Relaxed structures: Si0.1875Ge0.75Sn0.0625/Si on Si(001)

Each layer is strained to the substrate's lattice, and an alloy is one quasirandom cell.

Bulk Si0.1875Ge0.75Sn0.0625, strained in its (001) plane (24 Ge, 6 Si and 2 Sn atoms), relaxed in r2SCAN+rVV10:
32
Lattice="7.682 0 0 0 7.682 0 0 0 11.6603" pbc="T T T"
Ge 0.093 7.676 0.634
Ge 3.755 7.647 0.662
Ge 7.666 3.85 0.754
Si 3.859 3.876 0.777
Ge 1.944 3.863 2.173
Si 5.742 3.872 2.192
Ge 1.917 7.663 2.181
Sn 5.772 7.66 2.2
Ge 1.923 1.923 3.625
Ge 1.917 5.76 3.63
Ge 5.758 2.038 3.697
Si 5.762 5.647 3.697
Ge 0.016 1.94 5.122
Ge 3.823 1.935 5.125
Ge 0.003 5.737 5.074
Ge 3.835 5.742 5.074
Ge 0.011 7.656 6.542
Ge 3.826 7.658 6.543
Ge 0.033 3.863 6.566
Ge 3.805 3.86 6.565
Ge 1.918 3.868 8.046
Ge 5.761 3.941 7.955
Ge 5.757 7.576 7.968
Ge 1.921 7.66 8.055
Ge 1.901 1.949 9.5
Sn 5.778 1.924 9.501
Si 1.927 5.74 9.466
Si 5.757 5.751 9.457
Ge 0.006 5.735 10.859
Ge 3.837 5.708 10.885
Si 0.093 1.948 11.005
Ge 3.751 1.975 11.034

A superlattice of the two layers (36 Ge, 57 Si and 3 Sn atoms), relaxed in r2SCAN:
96
Lattice="7.682 0 0 0 7.682 0 0 0 33.7865" pbc="T T T"
Ge 0.071 0.004 0.627
Ge 3.772 0.004 0.631
Si 3.876 3.841 0.755
Ge 7.642 3.842 0.755
Ge 1.921 0.013 2.15
Ge 1.945 3.828 2.146
Si 5.734 3.865 2.204
Sn 5.764 7.662 2.209
Ge 1.922 1.921 3.634
Ge 1.923 5.759 3.58
Ge 5.756 2.038 3.708
Si 5.754 5.645 3.698
Ge 0.015 1.938 5.128
Ge 3.822 1.933 5.133
Ge 0.013 5.736 5.052
Ge 3.823 5.741 5.065
Ge 0.014 7.648 6.539
Ge 3.823 7.653 6.545
Ge 0.036 3.868 6.562
Ge 3.802 3.863 6.566
Ge 5.762 3.943 7.954
Ge 5.758 7.572 7.968
Ge 1.917 3.87 8.05
Ge 1.92 7.659 8.059
Sn 5.779 1.923 9.507
Ge 1.9 1.95 9.506
Si 1.926 5.74 9.47
Si 5.757 5.75 9.46
Ge 0.006 5.736 10.861
Ge 3.836 5.708 10.886
Si 0.095 1.947 11.015
Ge 3.749 1.973 11.045
Ge 3.753 7.641 12.333
Ge 0.098 7.673 12.305
Si 3.856 3.881 12.442
Ge 7.669 3.854 12.421
Ge 1.945 3.877 13.849
Si 5.741 3.876 13.85
Ge 1.918 7.649 13.863
Sn 5.774 7.657 13.867
Ge 1.926 1.927 15.282
Ge 5.757 2.045 15.349
Ge 1.917 5.756 15.342
Si 5.765 5.643 15.363
Ge 0.016 1.948 16.773
Ge 3.825 1.941 16.782
Ge 3.863 5.737 16.775
Ge 7.66 5.728 16.781
Si 7.669 7.681 18.149
Si 0.018 3.837 18.21
Si 3.825 3.841 18.204
Si 3.855 7.678 18.157
Si 5.764 0.003 19.524
Si 5.761 3.835 19.536
Si 1.919 7.676 19.5
Si 1.923 3.845 19.563
Si 1.921 1.906 20.885
Si 5.761 1.917 20.891
Si 1.92 5.775 20.893
Si 5.763 5.763 20.884
Si 0.002 1.916 22.244
Si 3.84 1.915 22.245
Si 3.843 5.766 22.245
Si 7.68 5.766 22.245
Si -0.001 0 23.603
Si 3.842 0 23.605
Si 0.002 3.84 23.599
Si 3.84 3.841 23.599
Si 1.92 0 24.958
Si 5.762 0.001 24.956
Si 1.92 3.841 24.96
Si 5.763 3.841 24.958
Si 1.92 1.919 26.316
Si 5.763 1.916 26.313
Si 1.92 5.764 26.316
Si 5.763 5.767 26.313
Si 3.843 1.916 27.669
Si 7.681 1.914 27.673
Si 3.843 5.768 27.669
Si 7.681 5.77 27.674
Si 0.004 0.001 29.049
Si 3.838 0.001 29.038
Si 3.849 3.842 29.011
Si 7.675 3.841 29.013
Si 1.922 3.841 30.344
Si 1.927 0.003 30.416
Si 5.756 0 30.399
Si 5.761 3.844 30.379
Si 5.757 1.931 31.744
Si 1.926 1.962 31.739
Si 1.926 5.724 31.732
Si 5.757 5.753 31.751
Si 0.002 1.954 33.082
Si 3.84 1.976 33.107
Si 0.01 5.733 33.083
Si 3.832 5.709 33.107
